Relaxed structures: Fm-3m Cu(100) on P63/mmc Sr(0001)

12 cells of Cu(100) on 5 of Sr(0001), with [001] along [1-100]; the film is strained by +3.7% and −0.2% in the plane and −2.3% along its normal. The learned potential PET-MAD placed the film on the substrate, for up to three pairs of terminations. DFT then relaxed up to 6 Å on each side of the interface, with the rest of the substrate held and the rest of the film rigid, and the same atoms of each slab alone.

The interface (Cu84Sr20), relaxed in r2SCAN+rVV10:
104
Lattice="0 7.4053 0 -10.6886 -3.7027 0 0 0 38.4" pbc="T T F"
Sr -10.68 -1.231 7.505
Sr -6.404 -1.231 7.505
Sr -8.542 2.471 7.505
Sr -4.266 2.471 7.505
Sr -2.129 6.174 7.505
Sr -8.543 -2.46 10.953
Sr -10.681 1.243 10.953
Sr -6.405 1.243 10.953
Sr -2.13 1.243 10.953
Sr -4.267 4.946 10.953
Sr -6.418 -1.283 14.492
Sr -8.56 2.422 14.473
Sr -4.293 2.423 14.479
Sr -0.016 2.421 14.491
Sr -2.14 6.124 14.48
Sr -8.536 -2.471 18.062
Sr -10.605 1.224 18.086
Sr -6.434 1.224 18.086
Sr -2.203 1.225 18.079
Sr -4.169 4.928 18.076
Cu -8.481 1.197 20.542
Cu -10.249 -0.697 20.581
Cu -6.698 -0.702 20.578
Cu -3.125 -0.656 20.591
Cu -4.836 1.197 20.599
Cu -10.247 3.093 20.59
Cu -6.698 3.097 20.59
Cu -3.135 3.054 20.592
Cu -1.424 4.896 20.62
Cu -1.294 1.198 20.745
Cu -8.47 -2.51 20.82
Cu -4.957 4.897 20.764
Cu -8.47 -0.601 22.341
Cu -4.91 -0.624 22.342
Cu -10.267 1.196 22.299
Cu -6.682 1.194 22.291
Cu -8.476 2.992 22.345
Cu -4.914 3.016 22.346
Cu -1.346 3.072 22.345
Cu -1.347 6.726 22.345
Cu -10.252 -2.506 22.42
Cu -3.117 1.195 22.364
Cu -6.694 4.902 22.424
Cu -3.139 4.902 22.375
Cu -8.473 -2.506 24.106
Cu -3.13 -0.653 24.105
Cu -10.254 -0.638 24.103
Cu -6.693 -0.637 24.103
Cu -8.473 1.195 24.096
Cu -4.913 1.196 24.099
Cu -1.349 1.197 24.105
Cu -10.253 3.031 24.103
Cu -6.693 3.029 24.102
Cu -3.13 3.046 24.104
Cu -4.909 4.899 24.105
Cu -1.345 4.898 24.101
Cu -10.255 -2.506 25.847
Cu -8.473 -0.655 25.847
Cu -4.911 -0.655 25.847
Cu -10.255 1.196 25.847
Cu -6.692 1.196 25.847
Cu -3.129 1.196 25.847
Cu -8.473 3.048 25.847
Cu -4.911 3.048 25.847
Cu -1.348 3.048 25.847
Cu -6.692 4.899 25.847
Cu -3.129 4.899 25.847
Cu -1.348 6.75 25.847
Cu -8.475 -2.505 27.558
Cu -10.256 -0.654 27.558
Cu -6.693 -0.654 27.558
Cu -3.13 -0.654 27.558
Cu -8.475 1.197 27.558
Cu -4.912 1.197 27.558
Cu -1.349 1.197 27.558
Cu -10.256 3.049 27.558
Cu -6.693 3.049 27.558
Cu -3.13 3.049 27.558
Cu -4.912 4.9 27.558
Cu -1.349 4.9 27.558
Cu -10.258 -2.508 29.298
Cu -8.476 -0.657 29.298
Cu -4.913 -0.657 29.298
Cu -10.258 1.195 29.298
Cu -6.695 1.195 29.298
Cu -3.132 1.195 29.298
Cu -8.476 3.046 29.298
Cu -4.913 3.046 29.298
Cu -1.351 3.046 29.298
Cu -6.695 4.897 29.298
Cu -3.132 4.897 29.298
Cu -1.351 6.749 29.298
Cu -8.477 -2.508 30.975
Cu -10.258 -0.657 30.975
Cu -6.695 -0.657 30.975
Cu -3.132 -0.657 30.975
Cu -8.477 1.194 30.975
Cu -4.914 1.194 30.975
Cu -1.351 1.194 30.975
Cu -10.258 3.046 30.975
Cu -6.695 3.046 30.975
Cu -3.132 3.046 30.975
Cu -4.914 4.897 30.975
Cu -1.351 4.897 30.975

The strained slab of Fm-3m Cu(100) alone (Cu84), relaxed in r2SCAN+rVV10:
84
Lattice="0 7.4053 0 -10.6886 -3.7027 0 0 0 24" pbc="T T F"
Cu -8.474 -2.509 6.807
Cu -10.256 -0.659 6.807
Cu -6.692 -0.659 6.806
Cu -3.129 -0.658 6.807
Cu -8.474 1.194 6.806
Cu -4.91 1.193 6.806
Cu -1.349 1.194 6.807
Cu -10.256 3.046 6.807
Cu -6.691 3.046 6.806
Cu -3.129 3.045 6.807
Cu -4.91 4.896 6.807
Cu -1.349 4.896 6.807
Cu -10.255 -2.509 8.494
Cu -8.473 -0.657 8.493
Cu -4.911 -0.658 8.494
Cu -10.255 1.194 8.493
Cu -6.692 1.194 8.492
Cu -3.13 1.194 8.494
Cu -8.473 3.044 8.493
Cu -4.911 3.045 8.494
Cu -1.348 3.045 8.494
Cu -6.692 4.896 8.493
Cu -3.129 4.896 8.494
Cu -1.348 6.747 8.494
Cu -8.473 -2.509 10.251
Cu -10.255 -0.657 10.251
Cu -6.692 -0.658 10.251
Cu -3.129 -0.658 10.251
Cu -8.473 1.194 10.251
Cu -4.911 1.194 10.251
Cu -1.347 1.194 10.251
Cu -10.254 3.045 10.251
Cu -6.692 3.045 10.251
Cu -3.129 3.045 10.251
Cu -4.911 4.896 10.251
Cu -1.347 4.896 10.251
Cu -10.255 -2.509 12.002
Cu -8.473 -0.658 12.002
Cu -4.91 -0.658 12.002
Cu -10.255 1.194 12.002
Cu -6.692 1.194 12.002
Cu -3.129 1.194 12.002
Cu -8.473 3.045 12.002
Cu -4.91 3.045 12.002
Cu -1.347 3.045 12.002
Cu -6.692 4.896 12.002
Cu -3.129 4.896 12.002
Cu -1.347 6.748 12.002
Cu -8.474 -2.508 13.712
Cu -10.256 -0.657 13.712
Cu -6.693 -0.657 13.712
Cu -3.13 -0.657 13.712
Cu -8.474 1.195 13.712
Cu -4.912 1.195 13.712
Cu -1.349 1.195 13.712
Cu -10.256 3.046 13.712
Cu -6.693 3.046 13.712
Cu -3.13 3.046 13.712
Cu -4.912 4.897 13.712
Cu -1.349 4.897 13.712
Cu -10.257 -2.51 15.453
Cu -8.476 -0.659 15.453
Cu -4.913 -0.659 15.453
Cu -10.257 1.192 15.453
Cu -6.694 1.192 15.453
Cu -3.132 1.192 15.453
Cu -8.476 3.044 15.453
Cu -4.913 3.044 15.453
Cu -1.35 3.044 15.453
Cu -6.694 4.895 15.453
Cu -3.132 4.895 15.453
Cu -1.35 6.746 15.453
Cu -8.476 -2.511 17.13
Cu -10.258 -0.66 17.13
Cu -6.695 -0.66 17.13
Cu -3.132 -0.66 17.13
Cu -8.476 1.192 17.13
Cu -4.914 1.192 17.13
Cu -1.351 1.192 17.13
Cu -10.258 3.043 17.13
Cu -6.695 3.043 17.13
Cu -3.132 3.043 17.13
Cu -4.914 4.894 17.13
Cu -1.351 4.894 17.13
